Relaxed structures: Pnma CaTiO3(100) on I-42d CuAlS2(110)

2 cells of CaTiO3(100) on 2 of CuAlS2(110), with [010] along [1-10]; the film is strained by −2.1% and −2.6% in the plane and +1.8% along its normal. The learned potential PET-MAD placed the film on the substrate, for up to three pairs of terminations. DFT then relaxed up to 6 Å on each side of the interface, with the rest of the substrate held and the rest of the film rigid, and the same atoms of each slab alone.

The interface (20 Al, 28 Ca, 20 Cu, 84 O, 40 S and 28 Ti atoms), relaxed in r2SCAN+rVV10:
220
Lattice="4.3384 6.0726 0 -8.5 6.0726 0 0 0 50.4" pbc="T T F"
S -7.418 5.329 6.512
S -0.998 5.329 6.512
S -3.199 2.352 6.884
S -5.279 8.424 6.884
Al -1.331 3.421 7.433
Cu -5.635 6.247 7.422
Cu 0.784 6.247 7.422
Al -3.411 9.493 7.433
Cu -1.886 5.835 8.532
Cu -3.966 11.908 8.532
S 0.036 2.184 8.693
Al 2.129 3.019 8.714
S -2.045 8.257 8.693
Al 0.048 9.092 8.714
S -4.165 5.283 8.784
S 2.254 5.283 8.784
Cu -1.04 3.022 10.539
Cu -3.121 9.095 10.539
S -7.402 5.323 10.609
S -0.983 5.323 10.609
Al -5.267 6.083 10.58
Al 1.153 6.083 10.58
S -5.289 8.342 10.579
S 1.13 8.342 10.579
S -4.214 5.333 12.427
S 2.205 5.333 12.427
Al 0 0 12.452
S 0.008 2.257 12.476
Cu -4.25 3.036 12.452
Cu 2.169 3.036 12.452
Al -2.081 6.073 12.452
S -2.073 8.33 12.476
S -3.173 2.297 14.342
Al -1.04 3.036 14.318
S -1.033 5.293 14.293
Cu -5.29 6.073 14.318
Cu 1.129 6.073 14.318
S -5.254 8.37 14.342
Al -3.121 9.109 14.318
S -3.114 11.366 14.293
Cu 0 0 16.183
S 0.036 2.297 16.159
Al -4.25 3.036 16.183
Al 2.169 3.036 16.183
S -4.242 5.293 16.208
S 2.177 5.293 16.208
Cu -2.081 6.073 16.183
S -2.045 8.37 16.159
Cu -1.04 3.036 18.049
Al -5.29 6.073 18.049
Al 1.129 6.073 18.049
S -5.283 8.33 18.025
S 1.136 8.33 18.025
Cu -3.121 9.109 18.049
S -7.423 5.333 18.074
S -1.004 5.333 18.074
S 0.028 2.258 19.921
Cu 2.18 3.055 19.917
S -4.206 5.317 19.878
S 2.192 5.344 19.91
Al -2.078 6.071 19.923
Al 4.332 6.067 19.92
S -2.062 8.332 19.933
Cu 0.099 9.1 19.924
Al -1.037 3.04 21.748
S -3.153 2.26 21.797
S -1.04 5.305 21.785
Cu -5.293 6.027 21.758
S -5.223 8.329 21.773
Al -3.1 9.101 21.781
S -3.125 11.365 21.772
Cu 1.154 6.018 21.874
S -0.019 2.317 23.611
Al -4.129 3.177 23.599
Cu -2.22 6.067 23.637
Cu 4.252 6.081 23.63
S -1.964 8.38 23.625
Al -6.326 9.039 23.592
S -4.374 5.376 23.707
S 2.163 5.204 23.751
O -3.441 2.583 25.131
O -5.643 8.446 25.124
O -1.284 5.276 25.317
O -7.529 5.507 25.316
Ca 0.73 6.319 25.802
Ca -3.488 9.335 25.82
Ca -1.333 3.171 26.248
Ca -5.549 6.265 26.185
O 0.524 1.889 26.474
Ti -2.296 6.144 26.531
Ti 4.164 6.181 26.532
Ti -4.498 3.223 26.627
Ti 1.894 3.166 26.618
O -3.731 4.912 26.576
O -1.042 7.591 26.632
O -5.229 10.566 26.708
O 0.678 4.435 27.312
O 2.475 7.004 27.29
O -3.618 7.479 27.295
O -1.76 10.029 27.318
O -3.589 2.802 28.119
O -1.675 5.466 28.128
O -7.815 5.865 28.131
O -5.961 8.473 28.116
O -0.96 2.937 28.909
O -5.199 5.967 28.949
Ca 3.056 4.66 29.012
Ti -4.393 7.684 29.023
Ca -1.215 7.698 28.991
Ti 2.024 7.673 29.024
Ti -0.179 4.661 29.068
Ti -2.245 10.758 29.067
O 0.615 6.399 29.248
O -3.63 9.431 29.244
Ca 0.891 1.617 29.467
Ca -3.35 4.644 29.454
O 1.212 4.017 30.241
O 3.07 6.605 30.232
O -3.032 7.047 30.234
O -1.189 9.637 30.243
O -3.057 2.512 30.725
O -1.233 5.053 30.728
O -7.307 5.545 30.732
O -5.49 8.104 30.726
Ca 0.956 6.157 31.59
Ca -3.294 9.193 31.59
O 0.519 1.881 31.754
O -3.731 4.918 31.754
Ti 1.945 3.154 31.87
Ti -2.304 6.191 31.87
Ti 4.117 6.191 31.871
Ti -0.134 9.228 31.871
O -0.878 7.465 31.987
O -5.128 10.501 31.987
Ca -1.314 3.19 32.148
Ca -5.564 6.226 32.148
O 0.877 4.301 33.028
O 2.685 6.829 33.029
O -3.373 7.337 33.028
O -1.565 9.865 33.029
O -3.414 2.781 33.482
O -1.61 5.311 33.482
O -7.664 5.817 33.482
O -5.86 8.347 33.482
Ca 2.979 4.708 34.363
Ca -1.271 7.745 34.363
O -0.922 2.911 34.526
O -5.172 5.947 34.526
Ti -0.178 4.674 34.64
Ti -4.428 7.711 34.64
Ti 1.99 7.709 34.641
Ti -2.26 10.745 34.641
O 0.563 6.436 34.758
O -3.687 9.473 34.758
Ca 0.911 1.602 34.92
Ca -3.339 4.638 34.92
O 1.251 4.035 35.799
O 3.057 6.562 35.8
O -2.999 7.071 35.799
O -1.193 9.599 35.8
O -3.043 2.517 36.256
O -1.239 5.047 36.254
O -7.293 5.553 36.256
O -5.489 8.083 36.254
Ca 0.956 6.157 37.133
Ca -3.294 9.193 37.133
O 0.519 1.881 37.297
O -3.731 4.918 37.297
Ti 1.945 3.154 37.413
Ti -2.304 6.191 37.413
Ti 4.117 6.191 37.414
Ti -0.134 9.228 37.414
O -0.878 7.465 37.53
O -5.128 10.501 37.53
Ca -1.314 3.19 37.692
Ca -5.564 6.226 37.692
O 0.877 4.301 38.571
O 2.685 6.829 38.572
O -3.373 7.337 38.571
O -1.565 9.865 38.572
O -3.41 2.799 39.028
O -1.624 5.301 39.028
O -7.66 5.835 39.028
O -5.874 8.337 39.028
Ca 2.948 4.732 39.858
Ca -1.303 7.768 39.858
O -0.913 2.905 40.085
O -5.163 5.941 40.085
Ti -0.243 4.704 40.202
Ti -4.493 7.741 40.202
Ti 1.941 7.761 40.204
Ti -2.309 10.797 40.204
O 0.582 6.422 40.291
O -3.667 9.458 40.291
Ca 0.92 1.594 40.496
Ca -3.33 4.63 40.496
O 1.274 3.964 41.314
O 3.134 6.566 41.314
O -2.976 7 41.314
O -1.116 9.602 41.314
O -3.054 2.453 41.784
O -1.181 5.078 41.782
O -7.304 5.489 41.784
O -5.431 8.114 41.782
Ca 0.831 6.246 42.711
Ca -3.419 9.282 42.711
Ti 1.796 3.351 42.96
Ti 3.882 6.272 42.961
Ti -2.455 6.387 42.96
Ti -0.368 9.308 42.961
O 0.885 1.622 43.189
Ca -1.367 3.231 43.213
O -3.365 4.658 43.189
Ca -5.617 6.267 43.213
O -0.924 7.5 43.304
O -5.174 10.536 43.304
O 0.593 4.241 43.874
O 2.649 7.123 43.874
O -3.657 7.277 43.874
O -1.601 10.159 43.874

The strained slab of Pnma CaTiO3(100) alone (28 Ca, 84 O and 28 Ti atoms), relaxed in r2SCAN+rVV10:
140
Lattice="4.3384 6.0726 0 -8.5 6.0726 0 0 0 32" pbc="T T F"
O -3.007 2.232 6.766
O -0.962 5.095 6.766
O -7.257 5.269 6.766
O -5.212 8.131 6.766
O 0.55 1.853 7.334
O -3.7 4.889 7.334
Ca 0.991 6.124 7.429
Ca -3.259 9.16 7.429
O 3.029 4.668 7.484
O -1.221 7.705 7.483
Ti 0.011 0.042 7.68
Ti 2.089 2.95 7.68
Ti -4.239 3.078 7.68
Ti -2.161 5.987 7.68
Ca -1.2 3.103 7.947
Ca -5.45 6.14 7.947
O 0.817 4.266 8.848
O 2.692 6.89 8.848
O -3.433 7.303 8.848
O -1.558 9.926 8.848
O -3.483 2.786 9.325
O -1.64 5.365 9.325
O -7.733 5.822 9.325
O -5.89 8.401 9.325
Ca 2.965 4.714 10.119
Ca -1.285 7.75 10.119
O -0.944 2.92 10.36
Ti -0.114 4.639 10.441
O -5.193 5.956 10.36
Ti -4.364 7.675 10.441
Ti 2.038 7.651 10.44
Ti -2.212 10.687 10.441
O 0.547 6.441 10.549
O -3.703 9.477 10.549
Ca 0.941 1.574 10.79
Ca -3.309 4.61 10.79
O 1.27 4.042 11.6
O 3.051 6.535 11.6
O -2.98 7.078 11.6
O -1.199 9.571 11.6
O -3.042 2.511 12.08
O -1.238 5.037 12.079
O -7.292 5.547 12.08
O -5.488 8.073 12.08
Ca 0.969 6.141 12.946
Ca -3.281 9.177 12.946
O 0.532 1.866 13.11
O -3.718 4.902 13.11
Ti 1.958 3.139 13.226
Ti -2.292 6.175 13.226
Ti 4.129 6.176 13.227
Ti -0.121 9.212 13.227
O -0.865 7.449 13.343
O -5.115 10.485 13.343
Ca -1.301 3.174 13.505
Ca -5.551 6.21 13.505
O 0.89 4.285 14.384
O 2.698 6.813 14.385
O -3.36 7.322 14.384
O -1.552 9.85 14.385
O -3.401 2.765 14.838
O -1.597 5.295 14.838
O -7.651 5.801 14.838
O -5.847 8.331 14.838
Ca 2.992 4.693 15.719
Ca -1.258 7.729 15.719
O -0.909 2.895 15.882
O -5.159 5.932 15.882
Ti -0.165 4.659 15.996
Ti -4.415 7.695 15.996
Ti 2.003 7.693 15.997
Ti -2.247 10.729 15.997
O 0.576 6.421 16.114
O -3.674 9.457 16.114
Ca 0.924 1.586 16.276
Ca -3.326 4.622 16.276
O 1.264 4.019 17.155
O 3.07 6.547 17.156
O -2.986 7.055 17.155
O -1.18 9.583 17.156
O -3.03 2.501 17.613
O -1.226 5.031 17.61
O -7.28 5.537 17.613
O -5.476 8.067 17.61
Ca 0.969 6.141 18.489
Ca -3.281 9.177 18.489
O 0.532 1.866 18.653
O -3.718 4.902 18.653
Ti 1.958 3.139 18.769
Ti -2.292 6.175 18.769
Ti 4.129 6.176 18.77
Ti -0.121 9.212 18.77
O -0.865 7.449 18.886
O -5.115 10.485 18.886
Ca -1.301 3.174 19.048
Ca -5.551 6.21 19.048
O 0.89 4.285 19.927
O 2.698 6.813 19.929
O -3.36 7.322 19.927
O -1.552 9.85 19.929
O -3.397 2.783 20.384
O -1.611 5.285 20.384
O -7.647 5.82 20.384
O -5.861 8.321 20.384
Ca 2.961 4.716 21.214
Ca -1.29 7.752 21.214
O -0.9 2.889 21.441
O -5.15 5.925 21.441
Ti -0.23 4.689 21.558
O 0.595 6.406 21.647
Ti -4.48 7.725 21.558
Ti 1.954 7.745 21.56
O -3.655 9.443 21.647
Ti -2.296 10.781 21.56
Ca 0.933 1.578 21.853
Ca -3.317 4.614 21.853
O 1.287 3.948 22.67
O 3.147 6.55 22.67
O -2.963 6.984 22.67
O -1.103 9.586 22.67
O -3.041 2.437 23.14
O -1.168 5.062 23.139
O -7.291 5.473 23.14
O -5.418 8.098 23.139
Ca 0.844 6.23 24.067
Ca -3.406 9.266 24.067
Ti 1.808 3.335 24.316
Ti 3.895 6.256 24.317
Ti -2.442 6.372 24.316
Ti -0.355 9.292 24.317
O 0.898 1.606 24.545
O -3.352 4.642 24.545
Ca -1.354 3.215 24.569
Ca -5.604 6.251 24.569
O -0.911 7.484 24.66
O -5.161 10.52 24.66
O 0.606 4.225 25.23
O 2.662 7.107 25.23
O -3.644 7.261 25.23
O -1.588 10.143 25.23
